Relaxed structures from a DFT study of an O vacancy near the interface of amorphous Al2O3 on ZnO(11-20)

They can include metastable forms and reference structures, such as a clean host or a free molecule. Learned potentials proposed many of the starting structures, and made any amorphous part.

A reaction's end (Al50HO138Zn64, charge +1), relaxed in HSE06:
253
Lattice="11.2082 0 0 0 10.4233 0 0 0 24.4161" pbc="T T T"
Zn 7.542 2.711 0.242
O 3.949 7.174 0.499
O 9.668 1.754 0.574
Zn 3.84 5.168 0.605
O 7.559 10.053 0.589
Zn 9.551 10.219 0.583
O 1.868 4.641 0.747
O 7.565 4.607 0.715
O 3.781 2.091 0.826
Zn 1.86 2.633 0.781
O 9.474 7.296 0.821
Zn 1.999 7.926 0.776
Zn 7.631 7.936 0.811
O 2.005 9.822 0.819
Zn 3.749 0.081 0.914
Zn 9.319 5.261 0.91
O 6.71 2.086 2.202
Zn 6.721 0.134 2.296
Zn 10.341 2.533 2.252
O 4.726 4.656 2.284
Zn 6.639 5.205 2.255
O 6.681 7.208 2.349
Zn 4.826 7.815 2.254
O 4.866 9.805 2.335
O 10.379 9.784 2.34
O 1.034 1.982 2.382
Zn 4.87 2.686 2.385
O 10.402 4.535 2.363
O 1.118 7.19 2.43
Zn 10.471 7.827 2.422
Zn 1.031 10.414 2.353
Zn 1.032 5.235 2.462
O 3.893 1.973 3.944
O 9.469 1.969 3.929
Zn 7.606 2.625 3.855
O 7.58 4.6 3.928
Zn 3.866 5.232 3.949
O 3.903 7.212 3.909
O 7.604 9.796 3.902
Zn 2.015 2.576 3.981
O 2.014 4.56 4.007
Zn 9.455 5.174 3.987
O 9.484 7.159 3.999
Zn 2.035 7.84 4.025
Zn 7.614 7.809 3.965
O 2.017 9.811 3.994
Zn 3.895 10.408 3.954
Zn 9.472 10.411 3.958
O 6.698 1.96 5.515
Zn 10.416 2.565 5.544
Zn 6.678 5.192 5.546
Zn 6.698 10.4 5.539
O 1.081 1.953 5.608
Zn 4.83 2.586 5.558
O 10.418 4.548 5.597
O 4.804 4.571 5.563
Zn 1.075 5.179 5.619
O 1.092 7.161 5.635
O 6.691 7.172 5.598
Zn 4.825 7.795 5.555
Zn 10.424 7.782 5.605
O 4.828 9.772 5.568
O 10.412 9.764 5.588
Zn 1.073 10.396 5.602
Zn 7.639 2.55 7.129
O 3.898 1.941 7.178
O 9.508 1.923 7.191
Zn 2.027 2.558 7.216
O 2.017 4.54 7.239
O 7.625 4.532 7.156
Zn 3.882 5.171 7.187
Zn 9.494 5.15 7.219
O 9.501 7.133 7.239
O 3.898 7.151 7.194
Zn 2.026 7.772 7.249
Zn 7.632 7.771 7.21
O 7.63 9.747 7.163
O 2.018 9.751 7.219
Zn 3.888 10.381 7.173
Zn 9.498 10.362 7.226
Zn 6.688 5.149 8.748
O 6.725 1.908 8.774
Zn 10.451 2.512 8.797
Zn 4.861 2.551 8.77
O 4.816 4.536 8.824
Zn 10.449 7.748 8.834
Zn 4.838 7.763 8.805
O 4.835 9.737 8.785
Zn 6.71 10.346 8.789
Zn 1.083 10.364 8.83
O 1.12 1.925 8.869
O 10.431 4.497 8.853
Zn 1.086 5.134 8.854
O 1.112 7.117 8.905
O 6.709 7.126 8.867
O 10.429 9.724 8.867
O 7.635 4.488 10.34
O 9.559 1.845 10.449
O 3.951 1.924 10.395
Zn 7.691 2.498 10.354
Zn 3.868 5.141 10.425
O 2.01 9.715 10.432
O 7.676 9.677 10.371
Zn 3.878 10.359 10.376
Zn 2.086 2.512 10.475
O 2 4.512 10.498
Zn 9.509 5.084 10.471
O 3.927 7.119 10.452
O 9.545 7.068 10.47
Zn 7.679 7.717 10.457
Zn 2.064 7.755 10.488
Zn 9.548 10.262 10.555
Zn 6.674 5.093 11.941
O 4.894 9.727 11.945
O 6.739 1.792 12.01
Zn 10.594 2.385 12.004
Zn 4.842 2.491 12.054
O 4.802 4.513 12.107
Zn 10.446 7.625 12.113
Zn 4.856 7.742 12.082
Zn 6.784 10.187 12.065
O 1.266 1.825 12.18
O 10.469 4.383 12.165
Zn 1.147 5.058 12.178
O 10.5 9.606 12.232
Zn 1.173 10.261 12.165
O 1.183 7.109 12.322
O 6.726 7.059 12.257
O 7.811 4.088 13.118
O 8.066 9.251 13.199
O 2.64 9.425 13.218
O 9.234 6.493 13.308
O 3.701 1.623 13.379
O 9.276 1.6 13.422
Al 7.666 2.388 13.397
O 3.746 6.8 13.439
O 2.394 4.227 13.486
Al 4.13 10.337 13.525
Al 9.366 4.762 13.559
Al 7.832 7.561 13.606
Al 2.289 7.778 13.611
Al 3.974 5.044 13.652
Al 2.152 2.393 13.78
Al 9.576 9.948 13.929
O 0.575 2.94 14.428
H 0.418 5.733 14.462
O 5.512 9.993 14.476
O 11.081 0.313 14.603
O 6.766 1.988 14.829
Al 10.379 1.996 14.83
O 4.921 4.222 14.872
O 9.945 8.366 14.86
O 9.534 3.839 15.042
O 1.373 8.171 15.12
Al 11.166 7.135 15.207
O 7.505 7.341 15.347
Al 6.771 0.265 15.406
Al 1.397 4.317 15.372
O 8.545 10.409 15.513
O 2.412 0.447 15.683
O 2.783 5.558 15.729
Al 0.984 9.922 15.713
O 2.556 3.003 15.84
Al 6.176 3.223 15.963
Al 3.834 4.162 16.312
O 6.874 4.866 16.261
Al 8.957 7.813 16.289
O 4.979 7.718 16.355
Al 6.304 6.532 16.456
O 10.093 1.901 16.572
O 10.29 6.662 16.633
Al 9.973 3.661 16.747
O 0.359 4.455 16.814
Al 3.185 1.518 16.878
O 4.688 2.687 16.958
Al 3.464 6.761 17.015
O 6.338 0.089 17.09
Al 9.453 0.239 17.077
O 11.093 9.796 17.203
O 7.295 2.761 17.35
O 4.577 5.391 17.497
Al 5.031 9.131 17.643
O 1.737 6.842 17.719
O 8.721 8.815 17.687
O 3.915 0.056 17.822
Al 7.435 4.581 17.924
Al 0.193 5.941 17.994
O 7.224 6.599 18.003
O 9.205 4.461 18.134
Al 7.039 1.282 18.239
O 3.876 7.905 18.433
O 2.179 1.625 18.453
O 8.694 0.763 18.613
O 2.804 4.174 18.892
Al 7.599 8.106 18.877
Al 11.095 9.065 18.853
Al 1.35 3.066 19.147
Al 4.528 4.509 19.064
O 10.7 7.334 19.117
O 6.149 9.11 19.145
Al 2.841 0.149 19.194
O 6.279 4.178 19.239
Al 2.347 7.675 19.155
O 1.627 9.269 19.289
O 10.892 2.397 19.374
O 0.394 4.752 19.362
Al 9.984 3.961 19.726
O 6.307 1.487 19.922
Al 9.702 1.281 20.09
O 10.388 9.966 20.193
O 8.662 2.796 20.291
Al 5.742 10.268 20.448
Al 6.993 3.144 20.525
O 2.176 6.65 20.485
O 8.166 7.744 20.492
Al 9.81 6.979 20.644
O 3.935 10.317 20.637
Al 2.369 4.828 20.703
O 4.219 4.75 20.8
O 1.784 3.077 20.902
O 9.5 5.246 20.886
O 6.901 4.389 21.803
O 11.047 7.652 21.759
O 6.656 9.658 21.828
O 1.399 0.172 22.012
O 10.153 1.19 21.964
Al 10.89 9.945 21.954
Al 5.316 5.087 22.12
O 5.475 6.845 22.14
Al 1.614 7.119 22.142
Al 7.114 7.791 22.108
Al 1.662 1.971 22.211
Al 3.157 10.122 22.322
O 1.863 5.305 22.382
Al 8.681 4.954 22.485
O 2.952 8.287 22.512
O 3.32 1.578 22.704
O 8.499 6.798 22.761
O 8.81 3.319 23.094
Al 10.134 2.278 23.366
Al 4.59 7.93 23.394
O 10.174 9.239 23.43
O 0.69 2.744 23.503
O 4.649 4.168 23.5
Al 10.232 7.383 23.541
O 6.138 1.575 23.623
O 10.324 5.338 23.58
O 4.529 9.815 23.56
Al 6.372 10.165 23.597
Al 4.568 2.393 23.663
Al 0.862 5.134 23.777
O 6.402 8.254 23.79
O 0.882 7.02 23.905

A reaction's end (Al50HO138Zn64, charge +1), relaxed in HSE06:
253
Lattice="11.2082 0 0 0 10.4233 0 0 0 24.4161" pbc="T T T"
Zn 7.545 2.713 0.245
O 3.945 7.176 0.499
O 9.664 1.76 0.57
Zn 3.837 5.171 0.612
O 7.555 10.058 0.589
Zn 9.548 10.224 0.586
O 7.567 4.617 0.704
O 1.861 4.651 0.75
O 3.776 2.093 0.824
Zn 1.856 2.639 0.786
O 9.473 7.313 0.821
Zn 1.997 7.931 0.781
Zn 7.625 7.944 0.816
O 1.999 9.827 0.821
Zn 3.744 0.084 0.914
Zn 9.317 5.277 0.926
O 6.709 2.094 2.202
Zn 6.717 0.141 2.298
Zn 10.339 2.537 2.255
O 4.725 4.658 2.289
Zn 6.639 5.204 2.254
O 6.679 7.209 2.348
Zn 4.824 7.818 2.257
O 4.863 9.81 2.333
O 10.377 9.793 2.34
O 1.033 1.991 2.39
Zn 4.865 2.688 2.388
O 10.399 4.54 2.369
O 1.116 7.194 2.429
Zn 10.472 7.837 2.426
Zn 1.03 10.422 2.357
Zn 1.03 5.238 2.475
O 3.891 1.978 3.949
O 9.467 1.976 3.932
Zn 7.602 2.63 3.862
O 7.575 4.605 3.932
O 3.901 7.215 3.906
O 7.601 9.8 3.901
Zn 2.011 2.581 3.996
O 2.011 4.565 4.019
Zn 3.865 5.235 3.958
Zn 9.451 5.178 3.996
O 9.48 7.163 3.993
Zn 2.034 7.844 4.027
Zn 7.611 7.812 3.966
O 2.014 9.817 3.996
Zn 3.892 10.413 3.956
Zn 9.468 10.418 3.96
O 6.695 1.965 5.521
Zn 6.694 10.405 5.54
O 1.08 1.961 5.626
Zn 4.824 2.589 5.57
Zn 10.414 2.57 5.553
O 4.8 4.574 5.574
O 10.415 4.551 5.601
Zn 1.075 5.182 5.639
Zn 6.675 5.194 5.559
O 1.089 7.165 5.63
O 6.688 7.174 5.595
Zn 4.823 7.798 5.554
Zn 10.423 7.787 5.599
O 4.825 9.777 5.567
O 10.411 9.77 5.583
Zn 1.071 10.403 5.608
Zn 7.633 2.554 7.14
O 3.894 1.945 7.19
O 9.504 1.929 7.201
Zn 2.022 2.565 7.245
O 7.618 4.536 7.174
Zn 3.879 5.173 7.202
Zn 9.491 5.153 7.227
O 9.495 7.135 7.222
O 3.895 7.154 7.185
Zn 2.025 7.777 7.245
Zn 7.627 7.77 7.21
O 7.627 9.749 7.16
O 2.014 9.759 7.223
Zn 3.884 10.386 7.174
Zn 9.494 10.368 7.221
O 2.011 4.546 7.26
O 6.716 1.911 8.785
Zn 10.451 2.514 8.811
Zn 4.847 2.554 8.793
O 4.806 4.537 8.842
Zn 6.68 5.143 8.777
Zn 4.834 7.763 8.799
Zn 10.453 7.756 8.81
O 4.83 9.74 8.784
Zn 6.704 10.347 8.785
Zn 1.083 10.382 8.836
O 1.124 1.942 8.91
O 10.428 4.497 8.854
Zn 1.09 5.132 8.894
O 1.109 7.12 8.886
O 6.703 7.122 8.859
O 10.431 9.734 8.855
O 3.938 1.934 10.421
Zn 7.693 2.497 10.358
O 7.631 4.483 10.377
O 3.914 7.115 10.426
O 9.537 7.076 10.424
O 2.006 9.734 10.437
O 7.67 9.673 10.365
Zn 3.868 10.372 10.369
O 9.557 1.841 10.465
Zn 2.069 2.53 10.548
Zn 3.855 5.136 10.451
Zn 9.504 5.096 10.465
Zn 7.67 7.707 10.452
Zn 2.055 7.767 10.47
Zn 9.544 10.257 10.541
O 1.981 4.527 10.556
O 4.886 9.733 11.936
O 6.752 1.797 12.03
Zn 10.603 2.404 12.006
Zn 6.707 5.062 12.007
Zn 6.775 10.188 12.045
Zn 4.825 2.483 12.088
O 10.469 4.387 12.147
O 4.819 4.498 12.123
Zn 10.454 7.597 12.078
Zn 4.813 7.739 12.058
O 6.663 7.047 12.237
O 10.482 9.589 12.211
Zn 1.179 10.248 12.182
O 1.252 1.812 12.261
Zn 1.129 5.117 12.273
O 1.2 7.166 12.258
O 7.889 4.076 13.213
O 9.136 6.512 13.153
O 8.044 9.231 13.189
O 2.643 9.404 13.242
O 3.693 1.613 13.417
Al 7.688 2.375 13.409
O 3.737 6.776 13.422
O 9.323 1.678 13.482
O 2.389 4.201 13.501
Al 9.439 4.845 13.546
Al 4.128 10.326 13.516
Al 7.766 7.544 13.568
Al 2.279 7.748 13.619
Al 3.967 5.026 13.655
Al 2.15 2.399 13.895
Al 9.604 9.786 13.901
O 0.46 2.978 14.466
O 5.51 9.975 14.472
O 11.132 0.148 14.556
Al 10.517 1.752 14.801
O 6.804 1.962 14.849
O 10.02 8.249 14.808
O 4.918 4.183 14.865
Al 0.064 6.941 15.111
O 1.429 8.126 15.174
Al 1.337 4.44 15.319
O 9.468 4.413 15.338
O 7.543 7.306 15.332
Al 6.791 0.226 15.381
O 8.572 10.299 15.478
O 2.342 0.483 15.68
O 2.824 5.57 15.728
Al 1.018 9.813 15.73
O 2.514 3.018 15.78
H 9.615 5.294 15.769
Al 6.154 3.203 15.96
Al 9.021 7.807 16.233
Al 3.812 4.153 16.298
O 6.835 4.849 16.278
O 5.013 7.709 16.357
O 10.005 1.861 16.459
Al 6.335 6.528 16.455
O 10.302 6.6 16.613
Al 3.162 1.519 16.863
O 4.65 2.667 16.939
Al 10.059 3.547 16.886
O 0.422 4.37 16.919
Al 3.482 6.752 17.012
O 6.365 0.074 17.072
Al 9.409 0.146 17.074
O 11.084 9.78 17.199
O 7.274 2.75 17.358
O 4.561 5.369 17.515
Al 5.046 9.128 17.628
O 1.755 6.82 17.74
O 8.726 8.787 17.652
O 3.914 0.047 17.788
Al 7.423 4.56 17.929
Al 0.218 5.929 18.019
O 7.229 6.574 18.015
Al 7.033 1.27 18.237
O 9.199 4.435 18.163
O 2.175 1.617 18.444
O 3.893 7.91 18.424
O 8.697 0.755 18.592
O 2.79 4.162 18.9
Al 7.607 8.086 18.864
Al 11.119 9.057 18.854
Al 1.342 3.069 19.114
Al 4.514 4.502 19.079
O 10.695 7.333 19.109
O 6.166 9.111 19.131
Al 2.857 0.145 19.177
O 10.855 2.424 19.244
Al 2.374 7.67 19.159
O 6.269 4.16 19.254
O 1.645 9.264 19.276
O 0.396 4.774 19.431
Al 9.976 3.98 19.757
O 6.319 1.474 19.922
Al 9.717 1.287 20.059
O 10.404 9.98 20.174
O 8.673 2.787 20.303
Al 5.752 10.257 20.445
Al 6.998 3.136 20.538
O 2.185 6.656 20.492
O 8.17 7.754 20.487
Al 9.808 6.985 20.646
O 3.945 10.311 20.623
Al 2.324 4.82 20.694
O 4.19 4.74 20.811
O 1.73 3.052 20.885
O 9.48 5.258 20.903
O 6.892 4.385 21.812
O 11.046 7.669 21.753
O 6.658 9.655 21.83
O 10.193 1.213 21.933
Al 10.897 9.948 21.944
O 1.407 0.159 22.007
Al 5.302 5.084 22.118
O 5.474 6.844 22.139
Al 1.613 7.123 22.142
Al 7.109 7.794 22.11
Al 1.654 1.96 22.209
Al 3.163 10.121 22.314
O 1.829 5.3 22.374
Al 8.67 4.961 22.508
O 2.955 8.286 22.511
O 3.321 1.58 22.689
O 8.495 6.811 22.766
O 8.813 3.316 23.086
Al 10.14 2.28 23.361
Al 4.588 7.93 23.396
O 10.165 9.256 23.419
O 0.695 2.729 23.512
O 4.64 4.171 23.505
Al 10.225 7.399 23.543
O 6.135 1.578 23.62
O 10.314 5.347 23.591
O 4.527 9.819 23.558
Al 6.368 10.168 23.6
Al 4.563 2.395 23.66
Al 0.853 5.15 23.787
O 6.396 8.256 23.793
O 0.878 7.033 23.902
